Relaxed structures: P-62m TaN(11-20) on Im-3m Mo(100)

3 cells of TaN(11-20) on 8 of Mo(100), with [1-100] along [01-1]; the film is strained by +2.2% and −1.0% in the plane and −0.1% along its normal. The learned potential PET-MAD placed the film on the substrate, for up to three pairs of terminations. DFT then relaxed up to 6 Å on each side of the interface, with the rest of the substrate held and the rest of the film rigid, and the same atoms of each slab alone.

The interface (64 Mo, 45 N and 45 Ta atoms), relaxed in r2SCAN+rVV10:
154
Lattice="6.2976 6.2976 0 -6.2976 6.2976 0 0 0 38.4" pbc="T T F"
Mo -1.565 1.579 7.22
Mo -4.713 4.728 7.22
Mo -1.565 4.728 7.22
Mo 1.584 4.728 7.22
Mo -4.713 7.877 7.22
Mo -1.565 7.877 7.22
Mo 1.584 7.877 7.22
Mo -1.565 11.026 7.22
Mo -3.146 3.149 8.573
Mo 0.003 3.149 8.573
Mo -6.295 6.298 8.573
Mo -3.146 6.298 8.573
Mo 0.003 6.298 8.573
Mo 3.152 6.298 8.573
Mo -3.146 9.447 8.573
Mo 0.003 9.447 8.573
Mo -1.572 1.576 10.233
Mo 1.577 1.576 10.233
Mo -4.721 4.724 10.233
Mo -1.572 4.724 10.233
Mo 1.577 4.724 10.233
Mo 4.725 4.724 10.233
Mo -1.572 7.873 10.233
Mo 1.577 7.873 10.233
Mo 0 0 11.766
Mo -3.149 3.149 11.766
Mo 0 3.149 11.766
Mo 3.149 3.149 11.766
Mo -3.149 6.298 11.766
Mo 0 6.298 11.766
Mo 3.149 6.298 11.766
Mo 0 9.446 11.766
Mo -1.579 1.578 13.377
Mo 1.573 1.58 13.392
Mo -1.57 4.72 13.377
Mo 1.57 4.729 13.379
Mo 4.721 4.729 13.363
Mo -1.572 7.867 13.363
Mo 1.579 7.866 13.379
Mo 1.576 11.016 13.393
Mo 0.009 3.155 14.897
Mo -6.286 6.293 14.892
Mo -3.16 6.305 14.892
Mo -0.01 6.317 14.895
Mo 3.16 6.28 14.895
Mo -3.143 9.441 14.857
Mo 3.14 9.442 14.897
Mo -0.005 9.454 14.857
Mo 1.587 1.595 16.543
Mo 1.623 4.74 16.509
Mo -1.612 4.775 16.464
Mo 4.762 7.823 16.464
Mo -1.603 7.913 16.453
Mo 1.526 7.857 16.509
Mo -1.544 10.982 16.453
Mo 1.563 11.002 16.544
Mo 3.081 3.146 17.897
Mo 0.068 9.452 17.897
Mo -0.066 0.083 18.028
Mo -0.205 3.46 18.039
Mo -3.082 6.218 18.028
Mo 3.354 9.137 18.038
Mo 3.229 6.24 18.099
Mo -0.079 6.358 18.099
N 4.923 5.545 19.606
N -1.774 7.054 19.606
N 0.306 4.981 19.655
N 2.844 7.617 19.655
N 2.442 2.962 19.79
N 0.708 9.637 19.79
N -1.574 3.151 19.94
N 0.51 1.018 20.027
N -3.657 5.284 20.027
Ta 3.711 4.258 20.621
Ta -1.57 5.241 20.647
Ta 1.575 6.3 20.602
Ta 4.72 7.359 20.646
Ta -0.561 8.341 20.621
Ta 0.558 3.144 20.684
Ta -3.653 7.346 20.66
Ta 2.592 9.455 20.683
Ta 0.506 11.55 20.659
N -0.337 4.378 22.233
N 5.579 6.119 22.233
N -2.429 6.48 22.233
N 3.488 8.222 22.233
N 1.774 2.272 22.253
N 1.376 10.328 22.253
N 3.674 4.206 22.672
N 1.575 6.3 22.662
N -0.524 8.393 22.672
Ta 1.579 4.196 23.242
Ta -0.524 6.288 23.23
Ta 3.674 6.311 23.23
Ta -2.618 8.392 23.239
Ta 1.572 8.404 23.241
Ta -0.529 10.505 23.239
Ta 0.526 1.047 23.251
Ta -1.573 3.151 23.251
Ta -3.672 5.255 23.251
N 2.446 2.957 24.811
N 0.347 5.056 24.811
N 4.903 5.445 24.811
N -1.752 7.155 24.811
N 2.804 7.544 24.811
N 0.704 9.643 24.811
N 0.526 1.051 25.281
N -1.573 3.15 25.281
N -3.672 5.249 25.281
Ta 0.525 3.151 25.835
Ta 3.674 4.201 25.84
Ta -1.574 5.25 25.835
Ta 1.574 6.301 25.84
Ta -3.674 7.349 25.835
Ta 4.721 7.349 25.834
Ta -0.525 8.4 25.84
Ta 2.622 9.448 25.834
Ta 0.523 11.547 25.834
N 1.731 2.253 27.443
N -0.368 4.352 27.443
N 5.625 6.151 27.44
N -2.467 6.451 27.443
N 3.526 8.25 27.44
N 1.427 10.349 27.44
N 3.678 4.202 27.831
N 1.579 6.301 27.831
N -0.52 8.4 27.831
Ta 1.583 4.207 28.394
Ta -0.516 6.306 28.394
Ta 3.672 6.297 28.397
Ta -2.615 8.405 28.394
Ta 1.573 8.396 28.397
Ta -0.526 10.496 28.397
Ta 0.528 1.052 28.561
Ta -1.571 3.151 28.561
Ta -3.67 5.251 28.561
N 2.568 3.094 29.992
N 0.469 5.194 29.992
N 4.798 5.324 29.987
N -1.63 7.293 29.992
N 2.699 7.423 29.987
N 0.6 9.522 29.987
Ta 0.534 3.162 30.815
Ta -1.565 5.261 30.815
Ta -3.665 7.36 30.815
Ta 4.742 7.369 30.788
Ta 2.643 9.468 30.788
Ta 0.544 11.568 30.788
N 0.541 1.069 30.951
N -1.559 3.168 30.951
N -3.658 5.268 30.951
Ta 3.687 4.21 31.188
Ta 1.588 6.309 31.188
Ta -0.511 8.408 31.188

The strained slab of P-62m TaN(11-20) alone (45 N and 45 Ta atoms), relaxed in r2SCAN+rVV10:
90
Lattice="6.2976 6.2976 0 -6.2976 6.2976 0 0 0 25.6" pbc="T T F"
N 2.46 2.986 7.085
N 0.36 5.086 7.085
N 4.901 5.432 7.084
N -1.739 7.185 7.085
N 2.802 7.531 7.084
N 0.702 9.631 7.084
N 0.531 1.06 7.461
N -1.568 3.16 7.461
N -3.667 5.259 7.461
Ta 0.561 3.187 7.912
Ta -1.538 5.286 7.912
Ta 4.7 7.332 7.911
Ta -3.638 7.385 7.912
Ta 2.6 9.431 7.911
Ta 0.501 11.53 7.911
Ta 3.68 4.209 7.979
Ta 1.581 6.309 7.979
Ta -0.518 8.408 7.979
N 1.773 2.297 9.578
N -0.326 4.396 9.578
N 5.587 6.121 9.577
N -2.426 6.495 9.578
N 3.488 8.22 9.577
N 1.389 10.319 9.577
N 3.68 4.209 10.032
N 1.581 6.308 10.032
N -0.519 8.407 10.032
Ta 0.531 1.06 10.568
Ta -1.568 3.159 10.568
Ta 1.578 4.2 10.575
Ta -3.667 5.258 10.568
Ta -0.521 6.299 10.575
Ta 3.682 6.317 10.574
Ta -2.62 8.398 10.575
Ta 1.583 8.416 10.574
Ta -0.516 10.515 10.574
N 2.452 2.965 12.145
N 0.353 5.064 12.145
N 4.908 5.453 12.144
N -1.746 7.163 12.145
N 2.809 7.552 12.144
N 0.71 9.651 12.144
N 0.532 1.059 12.615
N -1.567 3.158 12.615
N -3.667 5.258 12.615
Ta 0.53 3.159 13.169
Ta 3.679 4.21 13.174
Ta -1.569 5.258 13.169
Ta 1.58 6.309 13.174
Ta -3.668 7.358 13.169
Ta 4.727 7.357 13.167
Ta -0.519 8.408 13.174
Ta 2.628 9.456 13.167
Ta 0.529 11.555 13.167
N 1.737 2.261 14.777
N -0.362 4.36 14.777
N 5.631 6.159 14.774
N -2.461 6.459 14.777
N 3.532 8.258 14.774
N 1.432 10.357 14.774
N 3.684 4.21 15.165
N 1.585 6.309 15.165
N -0.515 8.408 15.165
Ta 1.589 4.215 15.728
Ta -0.51 6.314 15.728
Ta 3.678 6.305 15.731
Ta -2.61 8.413 15.728
Ta 1.578 8.405 15.731
Ta -0.521 10.504 15.731
Ta 0.534 1.06 15.895
Ta -1.565 3.16 15.895
Ta -3.664 5.259 15.895
N 2.574 3.102 17.326
N 0.475 5.202 17.326
N 4.804 5.332 17.321
N -1.625 7.301 17.326
N 2.705 7.431 17.321
N 0.606 9.53 17.321
Ta 0.539 3.17 18.149
Ta -1.56 5.269 18.149
Ta -3.659 7.368 18.149
Ta 4.748 7.377 18.122
Ta 2.648 9.477 18.122
Ta 0.549 11.576 18.122
N 0.546 1.077 18.285
N -1.553 3.177 18.285
N -3.652 5.276 18.285
Ta 3.692 4.218 18.522
Ta 1.593 6.317 18.522
Ta -0.506 8.416 18.522
